Crystal record: Ru2ZnO6 (P42/mnm)

The starting structure is a guess, made by putting other elements into another crystal's structure, and relaxing or resizing it with learned potentials.

How was it computed?
Our DFT code relaxed the cell in r2SCAN, with our DFT code's soft PAW datasets, plane waves to 500 eV, Gaussian smearing of 0.1 eV. That geometry also served for the hybrid HSE06 (our DFT code). A copy was also relaxed with PBEsol (our DFT code) and the machine-learned potential MACE-MPA-0.

Computing times, on virtual CPUs of a shared AMD EPYC server
Method | k-points | One run
r2SCAN (our DFT code) | 7×7×3 | 48 s on 1 CPU
r2SCAN (VASP) | 7×7×3 | not given
PBEsol (our DFT code) | 7×7×3 | 26 s on 1 CPU
TM (VASP) | 7×7×3 | not given
r2SCAN (our DFT code, second run) | 7×7×3 | 31 s on 1 CPU
HSE06 (our DFT code) | 7×7×3 | 72 s on 6 CPUs
MACE-MPA-0 | n/a | under 1 s on 1 CPU
PBEsol+DMFT (w2dynamics) | 8×8×4 | not given
One run is the wall time to compute the 18-atom cell from scratch, at fixed geometry with those k-points, plus any analysis of its bands, orbitals and charges, which differs between methods. DMFT's k-points and times are for primitive cells, which can have fewer atoms, and one run covers its bands and all the iterations of its loop.

HSE06 tends to make a metal's bands too wide and its moments too large, so a GGA is often nearer to measurement. The density of states is a broadened average over interpolated bands, and can be 20% or more from the value at the Fermi level itself. A review of the runs doubts the formation energy, band gap and density of states from HSE06 (our DFT code), as the run may have ended in a false, metastable or unconverged electronic or spin state.

Where are the atoms?
data_Ru2ZnO6
_symmetry_space_group_name_H-M 'P42/mnm'
_symmetry_Int_Tables_number 136
_cell_length_a 4.537
_cell_length_b 4.537
_cell_length_c 9.155
_cell_angle_alpha 90
_cell_angle_beta 90
_cell_angle_gamma 90
loop_
_atom_site_label
_atom_site_fract_x
_atom_site_fract_y
_atom_site_fract_z
O1 0.3139 0.3139 0
O2 0.2945 0.2945 0.324
Zn1 0 0 0
Ru1 0 0 0.3307

What does the calculation predict?
Formation energy (eV/atom): r2SCAN gives −1.156, PBEsol gives −1.097, MACE-MPA-0 gives −1.157
Volume per atom (Å³): r2SCAN gives 10.47, PBEsol gives 10.41, MACE-MPA-0 gives 11.06
Bulk modulus (GPa): PBEsol gives 221, MACE-MPA-0 gives 181
Density of states within 0.4 eV of E_F (states/eV per atom): r2SCAN gives 0.56, HSE06 gives 0.40, PBEsol gives 0.57
Shear modulus (GPa): PBEsol gives 81, MACE-MPA-0 gives 62
Highest phonon at Γ (cm⁻¹): PBEsol gives 726, MACE-MPA-0 gives 625

It has no band gap in r2SCAN, and the states at the Fermi level are mainly Ru d and O p. It has none in HSE06 either. Dynamical mean-field theory (PBEsol+DMFT in w2dynamics; U = 4.8 eV and J = 0.62 eV on Ru d; a static U of 8 eV on O p) describes the paramagnet at 600 K. Such results depend on U and J, and some true Mott insulators stay metals. The paramagnet is a Fermi liquid. It has a mass enhancement of 1.5 and no large unscreened d moment.

What is known of its stability?
At 0 K, PBEsol finds no imaginary vibration at the zone centre.